Relaxed structures from a DFT study of vanadium on Mo's site in free-standing monolayer 2H-MoS2

They can include metastable forms and reference structures, such as a clean host or a free molecule. Learned potentials proposed many of the starting structures, and made any amorphous part.

A slab (Mo35S72V, charge +2, net moment 3 μB), relaxed in r2SCAN+rVV10:
108
Lattice="19.0338 0 0 -9.5169 16.4837 0 0 0 19" pbc="T T F"
S 3.171 1.83 7.945
S 6.347 1.833 7.943
S 9.517 1.831 7.941
S 12.685 1.832 7.943
S 15.863 1.83 7.946
S -1.588 4.59 7.94
S 1.587 4.587 7.943
S 4.761 4.58 7.943
S 7.93 4.578 7.943
S 11.102 4.579 7.942
S 14.272 4.579 7.942
S -3.174 7.328 7.943
S 0 7.329 7.942
S 3.172 7.328 7.942
S 6.345 7.326 7.941
S 9.517 7.324 7.943
S 12.687 7.324 7.94
S -4.757 10.07 7.943
S -1.587 10.072 7.941
S 1.585 10.074 7.941
S 4.757 10.07 7.942
S 7.93 10.069 7.943
S 11.102 10.07 7.942
S -6.336 12.812 7.94
S -3.169 12.818 7.942
S 0 12.819 7.941
S 3.167 12.817 7.943
S 6.334 12.813 7.94
S 9.516 12.823 7.946
S -4.75 15.564 7.943
S -1.585 15.566 7.942
S 1.583 15.568 7.942
S 4.747 15.562 7.939
S -0.001 1.806 7.98
S -7.952 15.578 7.98
S 7.952 15.58 7.984
V 0.007 0.003 9.5
Mo 6.348 0.004 9.5
Mo 9.515 -0.001 9.5
Mo 12.686 0.001 9.5
Mo 4.754 2.744 9.5
Mo 7.935 2.745 9.5
Mo 11.099 2.748 9.5
Mo 14.276 2.744 9.5
Mo -1.587 2.769 9.5
Mo 1.588 2.763 9.5
Mo -0.002 5.496 9.5
Mo 3.178 5.495 9.5
Mo 6.346 5.499 9.5
Mo 9.515 5.493 9.5
Mo 12.689 5.496 9.5
Mo 15.856 5.496 9.5
Mo -1.585 8.243 9.5
Mo 1.586 8.245 9.5
Mo 4.757 8.24 9.5
Mo 7.93 8.238 9.5
Mo 11.105 8.241 9.5
Mo 14.271 8.239 9.5
Mo -3.17 10.989 9.5
Mo -0.003 10.987 9.5
Mo 3.171 10.986 9.5
Mo 6.345 10.985 9.5
Mo 9.515 10.991 9.5
Mo 12.688 10.983 9.5
Mo -7.911 13.725 9.5
Mo -4.758 13.733 9.5
Mo -1.583 13.734 9.5
Mo 1.583 13.737 9.5
Mo 4.755 13.734 9.5
Mo 7.91 13.722 9.5
Mo -6.33 16.477 9.5
Mo 6.322 16.472 9.5
S -0.002 1.807 11.021
S -7.952 15.578 11.021
S 7.951 15.58 11.017
S 3.171 1.83 11.056
S 6.347 1.833 11.057
S 9.517 1.831 11.06
S 12.685 1.832 11.057
S 15.863 1.83 11.054
S -1.588 4.59 11.06
S 1.587 4.587 11.058
S 4.761 4.58 11.057
S 7.93 4.578 11.058
S 11.102 4.579 11.058
S 14.272 4.579 11.058
S -3.174 7.328 11.057
S 0 7.329 11.058
S 3.172 7.328 11.058
S 6.345 7.326 11.06
S 9.517 7.324 11.058
S 12.687 7.324 11.06
S -4.757 10.07 11.057
S -1.587 10.072 11.059
S 1.585 10.074 11.059
S 4.757 10.07 11.058
S 7.93 10.069 11.058
S 11.102 10.07 11.058
S -6.336 12.812 11.06
S -3.169 12.818 11.058
S 0 12.819 11.059
S 3.167 12.817 11.057
S 6.334 12.813 11.061
S 9.516 12.823 11.054
S -4.75 15.564 11.058
S -1.584 15.566 11.058
S 1.583 15.568 11.058
S 4.747 15.562 11.061

A slab (Mo35S72V, net moment 1 μB), relaxed in r2SCAN+rVV10:
108
Lattice="19.0338 0 0 -9.5169 16.4837 0 0 0 19" pbc="T T F"
S 3.171 1.83 7.945
S 6.345 1.831 7.946
S 9.517 1.831 7.944
S 12.689 1.831 7.945
S 15.865 1.83 7.946
S -1.585 4.587 7.945
S 1.586 4.586 7.945
S 4.758 4.579 7.945
S 7.931 4.578 7.945
S 11.103 4.578 7.945
S 14.276 4.579 7.945
S -3.172 7.329 7.944
S 0.001 7.332 7.943
S 3.173 7.328 7.944
S 6.345 7.326 7.944
S 9.517 7.326 7.945
S 12.689 7.326 7.944
S -4.756 10.072 7.944
S -1.585 10.074 7.944
S 1.586 10.074 7.944
S 4.757 10.071 7.944
S 7.931 10.073 7.945
S 11.104 10.073 7.945
S -6.337 12.817 7.946
S -3.166 12.817 7.944
S 0.001 12.819 7.944
S 3.168 12.817 7.943
S 6.338 12.817 7.946
S 9.517 12.823 7.945
S -4.752 15.563 7.946
S -1.583 15.566 7.944
S 1.584 15.566 7.944
S 4.752 15.563 7.945
S 0 1.805 7.986
S -7.952 15.58 7.985
S 7.954 15.58 7.986
V 0.002 -0.001 9.499
Mo 9.517 -0.001 9.5
Mo 12.686 -0.001 9.5
Mo 4.756 2.745 9.5
Mo 7.931 2.747 9.5
Mo 11.103 2.747 9.5
Mo 14.279 2.745 9.5
Mo -1.587 2.759 9.5
Mo 1.589 2.757 9.5
Mo -3.173 5.498 9.5
Mo 0.001 5.502 9.5
Mo 3.174 5.498 9.5
Mo 6.345 5.494 9.5
Mo 9.517 5.494 9.5
Mo 12.69 5.495 9.5
Mo -4.758 8.242 9.5
Mo -1.585 8.244 9.5
Mo 1.587 8.244 9.5
Mo 4.758 8.242 9.5
Mo 7.931 8.241 9.5
Mo 11.104 8.241 9.5
Mo -6.341 10.986 9.5
Mo -3.169 10.987 9.5
Mo 0.001 10.989 9.5
Mo 3.171 10.988 9.5
Mo 6.342 10.986 9.5
Mo 9.517 10.992 9.5
Mo -7.923 13.728 9.5
Mo -4.751 13.732 9.5
Mo -1.583 13.735 9.5
Mo 1.585 13.735 9.5
Mo 4.753 13.732 9.5
Mo 7.923 13.729 9.5
Mo -6.333 16.481 9.5
Mo -3.168 16.482 9.5
Mo 6.334 16.479 9.5
S 0 1.805 11.013
S -7.953 15.58 11.014
S 7.954 15.581 11.014
S 3.17 1.83 11.055
S 6.345 1.831 11.055
S 9.517 1.831 11.056
S 12.69 1.831 11.055
S 15.865 1.83 11.054
S -1.585 4.587 11.054
S 1.586 4.586 11.054
S 4.758 4.579 11.055
S 7.931 4.578 11.056
S 11.103 4.578 11.056
S 14.276 4.579 11.055
S -3.172 7.329 11.056
S 0.001 7.332 11.057
S 3.173 7.328 11.056
S 6.345 7.326 11.056
S 9.517 7.326 11.056
S 12.69 7.326 11.056
S -4.756 10.072 11.057
S -1.585 10.073 11.057
S 1.586 10.073 11.057
S 4.757 10.071 11.057
S 7.931 10.073 11.055
S 11.104 10.073 11.055
S -6.337 12.817 11.055
S -3.166 12.817 11.057
S 0.001 12.819 11.057
S 3.168 12.817 11.057
S 6.338 12.817 11.054
S 9.517 12.823 11.055
S -4.752 15.563 11.055
S -1.583 15.566 11.057
S 1.584 15.566 11.056
S 4.752 15.563 11.054

A slab (Mo35S72V, charge +1, net moment 2 μB), relaxed in r2SCAN+rVV10:
108
Lattice="19.0338 0 0 -9.5169 16.4837 0 0 0 19" pbc="T T F"
S 3.177 1.833 7.94
S 6.347 1.83 7.944
S 9.515 1.833 7.943
S 12.689 1.833 7.945
S 15.863 1.826 7.947
S -1.584 4.59 7.944
S 1.588 4.58 7.947
S 4.759 4.581 7.943
S 7.933 4.579 7.942
S 11.102 4.578 7.944
S 14.273 4.581 7.943
S -3.173 7.327 7.944
S 0 7.332 7.942
S 3.174 7.328 7.942
S 6.345 7.323 7.942
S 9.516 7.326 7.944
S 12.69 7.326 7.942
S -4.758 10.072 7.944
S -1.584 10.074 7.942
S 1.585 10.072 7.943
S 4.756 10.071 7.943
S 7.933 10.071 7.944
S 11.103 10.07 7.943
S -6.332 12.815 7.942
S -3.168 12.817 7.943
S -0.001 12.821 7.943
S 3.169 12.818 7.944
S 6.332 12.811 7.94
S 9.514 12.826 7.949
S -4.755 15.568 7.946
S -1.582 15.567 7.942
S 1.582 15.566 7.943
S 4.746 15.563 7.941
S -0.003 1.809 7.978
S -7.953 15.575 7.98
S 7.956 15.581 7.988
V 0.015 0.01 9.498
Mo 3.176 0.007 9.499
Mo 9.517 0 9.5
Mo 12.684 0 9.5
Mo 1.591 2.744 9.499
Mo 4.759 2.748 9.5
Mo 7.931 2.749 9.5
Mo 11.101 2.746 9.5
Mo 14.28 2.748 9.5
Mo -1.583 2.765 9.5
Mo 0.002 5.501 9.5
Mo 3.175 5.499 9.5
Mo 6.346 5.493 9.5
Mo 9.518 5.495 9.5
Mo 12.688 5.496 9.5
Mo 15.857 5.494 9.5
Mo -4.759 8.242 9.5
Mo -1.586 8.245 9.5
Mo 1.587 8.241 9.5
Mo 4.76 8.241 9.5
Mo 7.928 8.24 9.5
Mo 11.105 8.239 9.5
Mo -3.169 10.987 9.5
Mo 0.001 10.989 9.5
Mo 3.169 10.987 9.5
Mo 6.344 10.984 9.5
Mo 9.519 10.992 9.5
Mo 12.687 10.985 9.5
Mo -7.907 13.725 9.5
Mo -4.752 13.734 9.5
Mo -1.586 13.737 9.5
Mo 1.584 13.735 9.5
Mo 4.756 13.735 9.5
Mo 7.905 13.72 9.5
Mo -3.166 16.482 9.5
Mo 6.321 16.474 9.5
S -0.003 1.808 11.02
S -7.953 15.576 11.019
S 7.957 15.582 11.011
S 3.177 1.833 11.059
S 6.347 1.83 11.055
S 9.515 1.833 11.057
S 12.689 1.833 11.055
S 15.863 1.826 11.053
S -1.584 4.589 11.056
S 1.588 4.58 11.052
S 4.759 4.581 11.056
S 7.933 4.579 11.057
S 11.102 4.578 11.056
S 14.273 4.581 11.057
S -3.173 7.327 11.056
S 0 7.332 11.058
S 3.174 7.328 11.058
S 6.345 7.323 11.057
S 9.516 7.326 11.056
S 12.69 7.326 11.058
S -4.758 10.072 11.056
S -1.584 10.074 11.058
S 1.585 10.071 11.057
S 4.756 10.071 11.057
S 7.933 10.071 11.056
S 11.103 10.07 11.057
S -6.332 12.815 11.058
S -3.168 12.817 11.057
S -0.001 12.82 11.057
S 3.169 12.818 11.056
S 6.332 12.811 11.06
S 9.514 12.826 11.051
S -4.755 15.569 11.053
S -1.583 15.568 11.058
S 1.582 15.566 11.057
S 4.746 15.563 11.059

A slab (Mo35S72V, charge +1), relaxed in r2SCAN+rVV10:
108
Lattice="19.0338 0 0 -9.5169 16.4837 0 0 0 19" pbc="T T F"
S 3.175 1.832 7.944
S 6.348 1.831 7.946
S 9.517 1.832 7.945
S 12.688 1.832 7.947
S 15.863 1.83 7.949
S -1.585 4.59 7.946
S 1.587 4.586 7.946
S 4.76 4.581 7.945
S 7.933 4.579 7.944
S 11.103 4.578 7.946
S 14.274 4.58 7.946
S -3.173 7.33 7.945
S 0 7.334 7.943
S 3.173 7.331 7.943
S 6.345 7.325 7.944
S 9.518 7.325 7.945
S 12.69 7.326 7.945
S -4.755 10.071 7.946
S -1.584 10.075 7.945
S 1.585 10.074 7.944
S 4.755 10.071 7.944
S 7.93 10.071 7.947
S 11.105 10.07 7.948
S -6.336 12.816 7.949
S -3.166 12.817 7.946
S 0 12.82 7.945
S 3.166 12.817 7.945
S 6.337 12.815 7.948
S 9.517 12.82 7.948
S -4.752 15.565 7.949
S -1.582 15.566 7.945
S 1.583 15.566 7.946
S 4.748 15.562 7.947
S -0.001 1.802 7.987
S -7.957 15.582 7.986
S 7.958 15.583 7.991
V 0.01 0 9.498
Mo 3.179 0.001 9.499
Mo 6.351 -0.001 9.5
Mo 9.517 0 9.501
Mo 12.683 0 9.501
Mo 4.758 2.747 9.498
Mo 7.932 2.748 9.5
Mo 11.102 2.746 9.501
Mo 14.28 2.746 9.5
Mo -1.587 2.764 9.498
Mo 1.591 2.753 9.498
Mo -3.175 5.498 9.5
Mo 0.002 5.503 9.498
Mo 3.174 5.501 9.498
Mo 6.347 5.495 9.499
Mo 9.518 5.495 9.5
Mo 12.689 5.496 9.501
Mo -4.757 8.242 9.501
Mo -1.586 8.245 9.5
Mo 1.587 8.244 9.499
Mo 4.758 8.243 9.499
Mo 7.93 8.24 9.5
Mo 11.105 8.239 9.501
Mo -6.342 10.984 9.501
Mo -3.168 10.987 9.501
Mo 0.001 10.99 9.501
Mo 3.169 10.987 9.5
Mo 6.342 10.983 9.5
Mo 9.518 10.992 9.501
Mo -7.922 13.728 9.5
Mo -4.751 13.734 9.501
Mo -1.584 13.735 9.501
Mo 1.584 13.734 9.501
Mo 4.753 13.732 9.501
Mo 7.921 13.727 9.5
Mo 6.329 16.475 9.5
S 0 1.802 11.009
S 15.864 1.83 11.05
S 1.587 4.585 11.049
S -7.957 15.583 11.012
S 7.959 15.584 11.008
S 3.174 1.833 11.052
S 6.347 1.832 11.053
S 9.517 1.832 11.057
S 12.688 1.832 11.054
S -1.584 4.59 11.051
S 4.759 4.581 11.052
S 7.932 4.579 11.055
S 11.103 4.579 11.056
S 14.275 4.58 11.054
S -3.172 7.329 11.055
S 0.001 7.333 11.055
S 3.173 7.329 11.055
S 6.345 7.325 11.055
S 9.517 7.325 11.056
S 12.69 7.325 11.057
S -4.755 10.071 11.056
S -1.584 10.074 11.057
S 1.585 10.073 11.056
S 4.755 10.07 11.055
S 7.93 10.071 11.053
S 11.104 10.07 11.054
S -6.337 12.817 11.052
S -3.166 12.817 11.057
S 0 12.819 11.057
S 3.167 12.816 11.056
S 6.337 12.815 11.053
S 9.517 12.821 11.052
S -4.753 15.566 11.051
S -1.583 15.567 11.057
S 1.583 15.566 11.056
S 4.749 15.562 11.054

A slab (Mo35S72V, charge +1, net moment 2 μB), relaxed in HSE06:
108
Lattice="18.902 0 0 -9.451 16.3696 0 0 0 19" pbc="T T F"
S 3.157 1.822 7.945
S 14.174 4.549 7.95
S -1.574 4.565 7.948
S -6.284 12.724 7.947
S 6.284 12.719 7.944
S 4.706 15.452 7.944
S -0.003 1.805 7.984
S 6.304 1.82 7.952
S 9.45 1.821 7.951
S 12.6 1.822 7.952
S 15.755 1.813 7.958
S 1.58 4.549 7.955
S 4.728 4.549 7.952
S 7.878 4.548 7.951
S 11.025 4.547 7.952
S -3.152 7.277 7.953
S 0.001 7.28 7.951
S 3.152 7.276 7.95
S 6.302 7.273 7.951
S 9.451 7.274 7.952
S 12.601 7.275 7.95
S -4.725 10.002 7.953
S -1.574 10.004 7.951
S 1.575 10.002 7.951
S 4.723 9.999 7.951
S 7.878 10.001 7.952
S 11.026 10 7.95
S -3.146 12.731 7.951
S -0.001 12.732 7.951
S 3.145 12.729 7.952
S 9.449 12.738 7.959
S -7.89 15.464 7.985
S -4.722 15.463 7.955
S -1.573 15.461 7.95
S 1.57 15.46 7.951
S 7.894 15.47 8
V 0.028 0.016 9.501
Mo 3.153 0.012 9.501
Mo 6.307 0.001 9.5
Mo 9.45 0.002 9.5
Mo 12.596 0.001 9.5
Mo 1.586 2.723 9.5
Mo 4.726 2.729 9.501
Mo 7.877 2.731 9.5
Mo 11.024 2.728 9.5
Mo 14.179 2.731 9.5
Mo -1.567 2.762 9.5
Mo 0.001 5.462 9.5
Mo 3.154 5.461 9.5
Mo 6.303 5.456 9.5
Mo 9.451 5.457 9.5
Mo 12.601 5.458 9.5
Mo 15.747 5.456 9.5
Mo -1.574 8.187 9.5
Mo 1.577 8.185 9.5
Mo 4.727 8.183 9.5
Mo 7.875 8.183 9.5
Mo 11.027 8.184 9.5
Mo 14.175 8.184 9.5
Mo -3.148 10.912 9.5
Mo 0 10.913 9.5
Mo 3.148 10.91 9.5
Mo 6.299 10.908 9.5
Mo 9.454 10.914 9.5
Mo 12.598 10.909 9.5
Mo -7.841 13.63 9.5
Mo -4.72 13.64 9.5
Mo -1.574 13.643 9.5
Mo 1.572 13.641 9.5
Mo 4.722 13.639 9.5
Mo 7.84 13.616 9.5
Mo 6.262 16.353 9.5
S -0.004 1.805 11.016
S 6.304 1.82 11.049
S 9.45 1.821 11.049
S 12.6 1.822 11.048
S 15.755 1.813 11.042
S 1.58 4.549 11.046
S 4.728 4.55 11.049
S 7.878 4.548 11.05
S 11.025 4.547 11.048
S -3.151 7.277 11.048
S 0.002 7.28 11.05
S 6.302 7.273 11.05
S 9.451 7.274 11.049
S 12.601 7.275 11.05
S -4.725 10.002 11.048
S -1.574 10.004 11.05
S 1.575 10.002 11.049
S 4.723 9.999 11.049
S 7.878 10.001 11.048
S -3.145 12.731 11.049
S -0.001 12.732 11.049
S 3.145 12.729 11.047
S 9.448 12.738 11.042
S -7.89 15.464 11.016
S -4.722 15.463 11.046
S 1.57 15.46 11.049
S 7.894 15.47 11
S 3.157 1.822 11.056
S 14.174 4.549 11.05
S -1.574 4.565 11.052
S 3.152 7.277 11.05
S 11.026 10 11.05
S -6.284 12.724 11.053
S 6.283 12.719 11.056
S -1.573 15.461 11.05
S 4.706 15.452 11.055

A slab (Mo35S72V, charge +1), relaxed in HSE06:
108
Lattice="18.902 0 0 -9.451 16.3696 0 0 0 19" pbc="T T F"
S 3.16 1.824 7.945
S -1.571 4.573 7.944
S 3.152 7.28 7.949
S 4.722 10 7.949
S 9.451 12.721 7.945
S 4.705 15.444 7.944
S -0.001 1.787 8.003
S 6.306 1.82 7.951
S 9.449 1.82 7.95
S 12.601 1.822 7.951
S 15.768 1.81 7.964
S 1.582 4.549 7.953
S 7.877 4.549 7.95
S 11.027 4.547 7.953
S 14.174 4.545 7.951
S 4.727 4.55 7.953
S -3.152 7.278 7.954
S 0.001 7.281 7.952
S 6.302 7.274 7.952
S 9.45 7.273 7.95
S 12.6 7.277 7.95
S -4.727 10.004 7.951
S -1.576 10.007 7.951
S 1.575 10.003 7.952
S 7.874 10.001 7.953
S 11.028 9.999 7.951
S -6.306 12.736 7.957
S -3.15 12.732 7.951
S -0.003 12.731 7.951
S 3.146 12.728 7.951
S 6.303 12.725 7.953
S -7.902 15.475 7.966
S -4.732 15.463 7.957
S -1.577 15.461 7.951
S 1.572 15.46 7.954
S 7.903 15.477 8.003
Mo 3.143 0.023 9.5
Mo 6.3 0.001 9.5
Mo 9.449 0.001 9.5
Mo 12.601 0.006 9.5
Mo 1.584 2.723 9.5
Mo 4.731 2.726 9.5
Mo 7.878 2.732 9.5
Mo 11.024 2.725 9.5
Mo 14.186 2.723 9.5
Mo -1.566 2.782 9.5
Mo 0.005 5.46 9.5
Mo 3.153 5.467 9.5
Mo 6.302 5.456 9.5
Mo 9.452 5.456 9.5
Mo 12.603 5.46 9.5
Mo 15.746 5.453 9.5
Mo -4.728 8.186 9.5
Mo -1.574 8.191 9.5
Mo 1.577 8.185 9.5
Mo 4.726 8.185 9.5
Mo 7.877 8.184 9.5
Mo 11.024 8.181 9.5
Mo -6.302 10.913 9.5
Mo -3.153 10.913 9.5
Mo -0.001 10.913 9.5
Mo 3.151 10.912 9.5
Mo 6.293 10.905 9.5
Mo 9.455 10.91 9.5
Mo -4.724 13.64 9.5
Mo -1.576 13.643 9.5
Mo 1.57 13.638 9.5
Mo 4.725 13.636 9.5
Mo 7.884 13.636 9.5
Mo 11.003 13.636 9.5
V -9.369 16.323 9.5
Mo 6.259 16.335 9.5
S -0.001 1.787 10.997
S 6.306 1.819 11.049
S 9.449 1.82 11.049
S 12.601 1.822 11.049
S 15.768 1.81 11.036
S 1.582 4.549 11.047
S 7.877 4.549 11.05
S 11.027 4.547 11.047
S 14.174 4.545 11.049
S 4.727 4.55 11.047
S -3.152 7.278 11.046
S 0.001 7.281 11.048
S 6.302 7.274 11.048
S 9.45 7.273 11.05
S 12.6 7.277 11.05
S -4.727 10.004 11.049
S -1.576 10.007 11.049
S 1.575 10.004 11.048
S 7.874 10.001 11.047
S 11.028 9.999 11.049
S -6.306 12.736 11.042
S -3.15 12.732 11.048
S -0.003 12.731 11.049
S 3.146 12.728 11.048
S 6.302 12.725 11.047
S -7.902 15.475 11.034
S -4.732 15.463 11.042
S -1.577 15.461 11.049
S 1.572 15.46 11.046
S 7.903 15.477 10.997
S 3.16 1.824 11.055
S -1.571 4.573 11.056
S 3.152 7.28 11.051
S 4.722 10 11.051
S 9.451 12.721 11.055
S 4.705 15.444 11.056

A slab (Mo35S72V, charge +1), relaxed in HSE06:
108
Lattice="18.902 0 0 -9.451 16.3696 0 0 0 19" pbc="T T F"
S 3.157 1.823 7.946
S -1.573 4.565 7.948
S -6.284 12.725 7.948
S 6.286 12.721 7.945
S 4.709 15.452 7.945
S -0.002 1.796 7.987
S 6.304 1.819 7.953
S 9.449 1.82 7.951
S 12.598 1.821 7.952
S 15.753 1.817 7.96
S 1.579 4.547 7.954
S 4.727 4.549 7.953
S 7.877 4.547 7.951
S 11.025 4.547 7.952
S 14.173 4.55 7.951
S -3.151 7.277 7.953
S 0.002 7.279 7.952
S 3.152 7.276 7.951
S 6.301 7.273 7.951
S 9.451 7.274 7.952
S 12.601 7.275 7.95
S -4.724 10.002 7.953
S -1.574 10.004 7.951
S 1.575 10.002 7.952
S 4.723 9.999 7.952
S 7.876 9.999 7.952
S 11.027 9.999 7.951
S -3.145 12.731 7.952
S -0.001 12.732 7.952
S 3.145 12.728 7.953
S 9.451 12.734 7.959
S -7.897 15.47 7.987
S -4.723 15.463 7.954
S -1.574 15.461 7.951
S 1.57 15.46 7.952
S 7.908 15.479 8.004
V 0.037 0.021 9.5
Mo 3.151 0.012 9.5
Mo 6.305 0 9.501
Mo 9.45 0.002 9.5
Mo 12.597 0.001 9.5
Mo 1.586 2.723 9.501
Mo 4.727 2.729 9.501
Mo 7.877 2.73 9.5
Mo 11.024 2.728 9.5
Mo 14.178 2.73 9.5
Mo -1.573 2.763 9.5
Mo 0.003 5.46 9.501
Mo 3.153 5.46 9.501
Mo 6.303 5.456 9.5
Mo 9.451 5.456 9.5
Mo 12.601 5.458 9.5
Mo 15.748 5.456 9.501
Mo -1.574 8.187 9.501
Mo 1.577 8.185 9.501
Mo 4.726 8.182 9.5
Mo 7.874 8.183 9.5
Mo 11.027 8.183 9.5
Mo 14.175 8.184 9.501
Mo -3.148 10.912 9.501
Mo 0 10.913 9.501
Mo 3.149 10.91 9.5
Mo 6.299 10.908 9.5
Mo 9.454 10.913 9.5
Mo 12.599 10.909 9.5
Mo -7.845 13.626 9.5
Mo -4.721 13.642 9.5
Mo -1.574 13.643 9.501
Mo 1.572 13.641 9.5
Mo 4.723 13.64 9.5
Mo 7.845 13.618 9.5
Mo 6.265 16.354 9.5
S -0.002 1.795 11.013
S 6.304 1.819 11.049
S 9.449 1.82 11.05
S 12.598 1.821 11.048
S 15.753 1.817 11.041
S 1.579 4.547 11.047
S 4.728 4.549 11.049
S 7.877 4.548 11.05
S 11.025 4.547 11.048
S 14.173 4.549 11.05
S -3.151 7.277 11.048
S 0.002 7.279 11.049
S 6.301 7.273 11.05
S 9.451 7.274 11.048
S -4.724 10.002 11.048
S 1.575 10.003 11.05
S 4.723 9.999 11.049
S 7.876 10 11.048
S 11.027 9.999 11.05
S -3.146 12.731 11.049
S -0.001 12.732 11.05
S 3.145 12.729 11.047
S 9.45 12.734 11.041
S -7.897 15.47 11.013
S -4.723 15.463 11.047
S 1.57 15.46 11.049
S 7.908 15.479 10.995
S 3.157 1.822 11.055
S -1.573 4.564 11.053
S 3.152 7.276 11.051
S 12.601 7.275 11.05
S -1.574 10.004 11.05
S -6.285 12.725 11.052
S 6.286 12.722 11.054
S -1.574 15.461 11.05
S 4.709 15.452 11.055

A slab (Mo35S72V, net moment 1 μB), relaxed in HSE06:
108
Lattice="18.902 0 0 -9.451 16.3696 0 0 0 19" pbc="T T F"
S 3.153 1.818 7.949
S -1.572 4.564 7.949
S 9.453 12.73 7.949
S 4.713 15.449 7.949
S 0.002 1.793 7.995
S 6.301 1.819 7.953
S 9.451 1.819 7.952
S 12.603 1.819 7.953
S 15.762 1.813 7.96
S 4.726 4.548 7.953
S 7.876 4.547 7.952
S 11.027 4.547 7.953
S 14.177 4.546 7.953
S 1.578 4.55 7.952
S -3.151 7.279 7.953
S 0.002 7.281 7.952
S 3.151 7.278 7.951
S 6.301 7.275 7.953
S 9.451 7.275 7.952
S 12.601 7.275 7.952
S -4.726 10.005 7.952
S -1.576 10.005 7.952
S 1.574 10.004 7.952
S 4.724 10.002 7.951
S 7.875 10.002 7.953
S 11.027 10.003 7.953
S -6.302 12.733 7.953
S -3.151 12.732 7.953
S -0.002 12.732 7.952
S 3.146 12.727 7.952
S 6.3 12.727 7.952
S -7.902 15.475 7.979
S -4.727 15.46 7.953
S -1.576 15.46 7.952
S 1.572 15.459 7.953
S 7.899 15.471 7.995
Mo 3.153 0.008 9.5
Mo 6.301 -0.001 9.5
Mo 9.449 0 9.5
Mo 12.599 0 9.5
Mo 1.583 2.731 9.5
Mo 4.725 2.728 9.5
Mo 7.877 2.729 9.5
Mo 11.027 2.727 9.5
Mo 14.181 2.726 9.5
Mo -1.568 2.759 9.5
Mo -3.152 5.459 9.5
Mo 0.003 5.463 9.5
Mo 3.152 5.461 9.5
Mo 6.301 5.457 9.5
Mo 9.451 5.456 9.5
Mo 12.603 5.456 9.5
Mo -4.727 8.186 9.5
Mo -1.574 8.188 9.5
Mo 1.576 8.187 9.5
Mo 4.725 8.185 9.5
Mo 7.876 8.184 9.5
Mo 11.026 8.184 9.5
Mo -6.3 10.913 9.5
Mo -3.151 10.913 9.5
Mo -0.001 10.914 9.5
Mo 3.149 10.911 9.5
Mo 6.297 10.91 9.5
Mo 9.451 10.913 9.5
Mo -4.726 13.641 9.5
Mo -1.576 13.641 9.5
Mo 1.573 13.639 9.5
Mo 4.721 13.635 9.5
Mo 7.878 13.633 9.5
Mo 11.021 13.634 9.5
V -9.417 16.349 9.5
Mo 6.278 16.348 9.5
S 0.002 1.793 11.005
S 6.301 1.819 11.047
S 9.451 1.819 11.048
S 12.603 1.819 11.048
S 15.762 1.813 11.041
S 4.726 4.548 11.047
S 7.876 4.547 11.048
S 11.027 4.547 11.047
S 14.177 4.546 11.048
S 1.578 4.55 11.048
S -3.151 7.279 11.047
S 0.002 7.281 11.049
S 3.151 7.278 11.049
S 6.301 7.275 11.048
S 9.451 7.275 11.048
S 12.601 7.275 11.048
S -4.726 10.005 11.048
S -1.576 10.005 11.049
S 1.574 10.004 11.048
S 4.724 10.002 11.049
S 7.875 10.003 11.047
S 11.027 10.003 11.047
S -6.302 12.733 11.047
S -3.151 12.732 11.048
S -0.002 12.732 11.048
S 3.146 12.728 11.049
S 6.3 12.727 11.048
S -7.901 15.475 11.021
S -4.727 15.46 11.047
S -1.576 15.46 11.048
S 1.572 15.459 11.047
S 7.899 15.471 11.005
S 3.153 1.818 11.051
S -1.572 4.564 11.051
S 9.453 12.73 11.051
S 4.713 15.449 11.051
